Relaxed surfaces of In6IrO12 (R-3)

Miller indices refer to the conventional cell with roughly a = 9.6 Å, c = 9.1 Å. A slab's termination, or an adsorbate's site, needn't be the most stable one. Unless it was free, the lattice is the bulk crystal's, which may come from another functional.

A (0001) slab (48 In, 8 Ir and 96 O atoms), relaxed in r2SCAN:
152
Lattice="9.476 0 0 0 16.4129 0 0 0 25.3845" pbc="T T F"
O 8.933 3.909 7.24
O 1.625 5.783 7.242
O 8.392 6.721 7.241
O 4.195 12.115 7.24
O 6.363 13.99 7.242
O 3.654 14.927 7.241
O 5.907 1.206 7.588
O 2.83 2.488 7.589
O 5.478 4.511 7.589
O 1.169 9.413 7.589
O 7.568 10.694 7.589
O 0.74 12.718 7.589
In 3.956 0.648 8.096
In 6.936 3.101 8.096
In 3.323 4.456 8.096
Ir 0 5.471 8.121
In 8.694 8.855 8.096
In 2.198 11.307 8.096
In 8.061 12.662 8.096
Ir 4.738 13.677 8.121
In 0.93 2.164 8.426
In 6.149 6.319 8.426
In 2.399 7.928 8.426
In 5.668 10.371 8.426
In 1.411 14.525 8.426
In 7.137 16.135 8.426
O 1.925 0.132 8.639
O 8.399 1.601 8.638
O 3.891 6.473 8.639
O 6.662 8.339 8.639
O 3.661 9.807 8.638
O 8.629 14.68 8.638
O 1.16 4.208 9.232
O 7.803 5.096 9.232
O 0.512 7.109 9.231
O 5.898 12.414 9.232
O 3.065 13.302 9.232
O 5.25 15.315 9.231
O 4.007 1.274 10.202
O 6.368 2.831 10.201
O 3.839 4.098 10.201
O 8.745 9.481 10.202
O 1.63 11.038 10.202
O 8.577 12.304 10.201
O 0.864 1.804 10.619
O 5.869 6.556 10.618
O 2.744 8.052 10.619
O 5.602 10.011 10.619
O 1.131 14.762 10.618
O 7.482 16.258 10.619
In 2.18 0.249 10.973
In 8.17 1.763 10.973
In 3.865 6.193 10.974
In 6.918 8.456 10.973
In 3.432 9.969 10.973
In 8.603 14.399 10.974
Ir 4.738 2.735 11.247
Ir 0 10.941 11.247
In 1.375 3.738 11.376
In 7.287 5.146 11.376
In 0.813 7.529 11.376
In 6.113 11.944 11.376
In 2.549 13.353 11.376
In 5.551 15.735 11.376
O 8.684 3.659 11.747
O 1.964 5.691 11.746
O 8.304 7.062 11.747
O 3.946 11.866 11.747
O 6.702 13.897 11.746
O 3.566 15.268 11.747
O 5.65 1.397 12.275
O 3.122 2.615 12.274
O 5.44 4.198 12.273
O 0.912 9.603 12.275
O 7.86 10.822 12.274
O 0.702 12.404 12.273
O 1.616 0.12 13.11
O 8.564 1.339 13.109
O 4.036 6.744 13.112
O 6.354 8.327 13.11
O 3.825 9.545 13.109
O 8.774 14.951 13.112
O 1.172 3.88 13.637
O 7.511 5.251 13.638
O 0.792 7.282 13.637
O 5.91 12.087 13.638
O 2.773 13.457 13.638
O 5.53 15.489 13.637
In 8.663 3.413 14.009
In 2.189 5.796 14.008
In 8.101 7.204 14.009
In 3.925 11.62 14.009
In 6.927 14.002 14.008
In 3.363 15.41 14.008
Ir 0 0.001 14.137
Ir 4.738 8.207 14.137
In 6.044 0.973 14.412
In 2.558 2.486 14.411
In 5.611 4.749 14.411
In 1.306 9.179 14.412
In 7.296 10.692 14.411
In 0.873 12.955 14.411
O 3.874 0.931 14.766
O 6.732 2.89 14.766
O 3.607 4.386 14.766
O 8.612 9.138 14.766
O 1.994 11.096 14.766
O 8.345 12.592 14.766
O 0.731 1.461 15.183
O 5.637 6.844 15.184
O 3.108 8.111 15.183
O 5.469 9.668 15.183
O 0.899 15.05 15.184
O 7.846 16.317 15.183
O 8.964 3.833 16.154
O 1.673 5.846 16.152
O 8.316 6.734 16.153
O 4.226 12.04 16.154
O 6.411 14.053 16.152
O 3.578 14.94 16.153
O 5.815 1.135 16.746
O 2.814 2.603 16.746
O 5.585 4.469 16.746
O 1.077 9.341 16.746
O 7.551 10.81 16.746
O 0.847 12.675 16.746
In 3.808 0.571 16.958
In 7.077 3.013 16.958
In 3.327 4.623 16.959
In 8.546 8.778 16.958
In 2.339 11.22 16.958
In 8.065 12.829 16.959
In 0.782 2.087 17.288
Ir 0 5.471 17.264
In 6.153 6.486 17.288
In 2.54 7.841 17.289
In 5.52 10.293 17.288
Ir 4.738 13.678 17.264
In 1.415 14.692 17.288
In 7.278 16.048 17.288
O 1.908 0.248 17.795
O 8.307 1.529 17.796
O 3.998 6.431 17.796
O 6.646 8.454 17.795
O 3.569 9.735 17.796
O 8.736 14.637 17.796
O 1.084 4.221 18.143
O 7.851 5.159 18.143
O 0.543 7.033 18.145
O 5.822 12.427 18.143
O 3.113 13.365 18.143
O 5.281 15.24 18.145

A (21-31) slab (48 In, 8 Ir and 96 O atoms), relaxed in r2SCAN:
152
Lattice="12.4717 0 0 2.892 12.7287 0 0 0 26.8893" pbc="T T F"
O 5.579 4.306 7.517
O 11.815 4.307 7.517
O 5.187 9.058 8.186
O 11.423 9.058 8.186
O 2.005 0.092 8.372
O 8.241 0.092 8.372
O 2.081 7.328 8.442
O 8.317 7.328 8.442
O 5.441 1.766 8.487
O 11.677 1.766 8.487
O 1.797 3.313 8.604
O 8.032 3.312 8.604
In 3.322 1.714 8.916
In 9.558 1.714 8.916
Ir 6.192 3.593 8.976
Ir 12.428 3.593 8.976
In 5.776 10.892 8.979
In 12.012 10.892 8.979
In 0.112 -0.001 9.21
In 6.347 0 9.21
In 2.805 5.398 9.225
In 9.041 5.398 9.225
In 6.361 7.458 9.164
In 12.597 7.458 9.164
In 3.339 8.728 9.311
In 9.575 8.728 9.311
O 4.22 3.819 9.569
O 10.456 3.819 9.569
O 6.888 5.351 9.629
O 13.123 5.351 9.629
O 7.223 12.231 9.61
O 13.459 12.232 9.61
O 4.426 6.925 9.785
O 10.662 6.925 9.785
O 3.83 10.726 9.92
O 10.065 10.726 9.92
O 7.038 9.373 10.118
O 13.274 9.373 10.118
O 6.334 3.128 10.85
O 12.57 3.128 10.85
O 3.084 1.711 10.993
O 9.32 1.711 10.994
O 0.11 0.178 11.333
O 6.346 0.178 11.333
O 2.831 5.405 11.368
O 9.067 5.405 11.368
O 2.866 8.56 11.526
O 9.102 8.56 11.526
O 6.562 7.233 11.608
O 12.797 7.233 11.608
In 10.255 3.508 11.75
In 4.289 0.07 11.827
In 10.524 0.07 11.827
In 4.019 3.508 11.75
In 4.292 6.882 11.916
In 10.528 6.882 11.916
In 7.126 5.063 11.986
In 13.361 5.063 11.986
Ir 7.249 8.998 11.993
Ir 13.485 8.998 11.994
In 3.831 10.925 12.069
In 10.067 10.925 12.069
In 1.245 1.616 12.232
In 7.48 1.616 12.232
O 7.886 10.78 12.347
O 14.122 10.78 12.347
O 5.435 9.457 12.453
O 11.671 9.457 12.453
O 5.153 4.993 12.695
O 11.389 4.993 12.695
O 5.316 12.462 12.679
O 11.552 12.462 12.679
O 2.07 3.363 12.927
O 8.306 3.363 12.927
O 4.937 1.937 13.034
O 11.173 1.937 13.034
O 7.535 8.645 13.855
O 13.77 8.645 13.856
O 4.166 7.219 13.962
O 10.402 7.219 13.962
O 7.319 5.589 14.194
O 13.555 5.589 14.194
O 3.812 10.849 14.211
O 10.048 10.849 14.211
O 0.801 1.124 14.436
O 7.036 1.124 14.436
O 7.478 12.531 14.542
O 13.714 12.531 14.542
In 4.991 8.966 14.658
In 11.227 8.966 14.658
In 5.297 12.385 14.82
In 11.532 12.385 14.82
Ir 5.223 1.584 14.896
Ir 11.458 1.584 14.896
In 5.346 5.518 14.903
In 11.582 5.518 14.903
In 1.943 3.699 14.973
In 8.179 3.699 14.973
In 2.217 7.073 15.139
In 8.453 7.073 15.139
In 8.183 10.512 15.062
In 14.419 10.512 15.062
O 5.91 3.348 15.281
O 12.146 3.348 15.281
O 3.37 2.021 15.363
O 9.606 2.021 15.363
O 3.405 5.177 15.521
O 9.641 5.177 15.521
O 6.125 10.404 15.557
O 12.361 10.404 15.557
O 3.152 8.871 15.896
O 9.388 8.871 15.896
O 6.138 7.453 16.039
O 12.373 7.453 16.039
O 5.434 1.208 16.772
O 11.669 1.209 16.772
O 5.298 12.584 16.969
O 11.534 12.584 16.969
O 1.809 3.656 17.104
O 8.045 3.656 17.104
O 5.584 5.23 17.261
O 11.82 5.23 17.261
O 2.016 6.762 17.32
O 8.252 6.762 17.32
O 8.141 11.079 17.28
O 14.377 11.079 17.28
In 2.897 1.854 17.578
In 9.132 1.854 17.578
In 6.111 3.124 17.725
In 12.346 3.124 17.725
In 3.431 5.184 17.664
In 9.667 5.184 17.664
In 6.124 10.582 17.679
In 12.36 10.582 17.679
Ir 6.279 6.989 17.913
Ir 12.515 6.989 17.913
In 3.352 12.419 17.911
In 9.587 12.419 17.911
In 2.914 8.868 17.973
In 9.15 8.868 17.973
O 4.439 7.269 18.285
O 10.675 7.269 18.286
O 4.155 3.254 18.447
O 10.391 3.254 18.447
O 7.031 8.816 18.402
O 13.267 8.816 18.402
O 4.231 10.49 18.517
O 10.467 10.49 18.517
O 1.049 1.524 18.703
O 7.284 1.524 18.703
O 6.893 6.275 19.372
O 13.129 6.275 19.372
